Relaxed structures from a DFT study of cleavage through a sheet of Re on Al sites in the (111) plane of Al (Fm-3m); 3.63 Re per nm² or 1 per 4 primitive cells of the plane, neutral cell, cut between atomic planes 2.30 Å apart

They can include metastable forms, forms that only their symmetry keeps from distorting, and reference structures, such as a clean host or a free molecule. Many lattices were held, and may come from another functional. Learned potentials proposed many of the starting structures, and made any amorphous part.

A slab (27 Al and 1 Re atoms), relaxed in r2SCAN with the first 4 atoms held:
28
Lattice="5.6401 0 0 2.82 4.8844 0 0 0 26.3" pbc="T T F"
Al 1.409 0.813 13.158
Al 4.229 0.813 13.158
Al 2.819 3.255 13.158
Al 5.639 3.255 13.158
Al 1.409 0.813 6.201
Al 4.229 0.815 6.206
Al 2.821 3.253 6.206
Al 5.636 3.253 6.206
Al 2.818 1.627 8.526
Al 5.639 1.627 8.526
Al 4.229 4.069 8.526
Al 7.049 4.069 8.532
Al 0.004 0.002 10.835
Al 2.813 0.002 10.835
Al 1.409 2.435 10.835
Al 4.229 2.441 10.828
Al 2.806 1.619 15.456
Al 5.651 1.619 15.456
Al 4.229 4.083 15.456
Al 7.049 4.069 15.455
Al 4.229 2.441 17.669
Al 0.009 0.005 17.777
Al 2.808 0.005 17.777
Al 1.409 2.429 17.777
Re 1.409 0.813 19.793
Al 4.229 0.834 20.075
Al 2.837 3.244 20.075
Al 5.62 3.244 20.075

A periodic cell of the crystal with a sheet of the guest (Al27Re), relaxed in r2SCAN with its height free:
{"group": "R-3m", "cell": {"a": 5.64, "c": 47.814}, "sites": [["Al", "6c", 0, 0, 0.1423], ["Al", "6c", 0, 0, 0.2852], ["Al", "6c", 0, 0, 0.4284], ["Al", "9e", 0, 0.5, 0], ["Al", "18h", 0.0008, 0.5004, 0.8573], ["Al", "18h", 0.0018, 0.5009, 0.5722], ["Al", "18h", 0.0026, 0.5013, 0.7127], ["Re", "3a", 0, 0, 0]]}
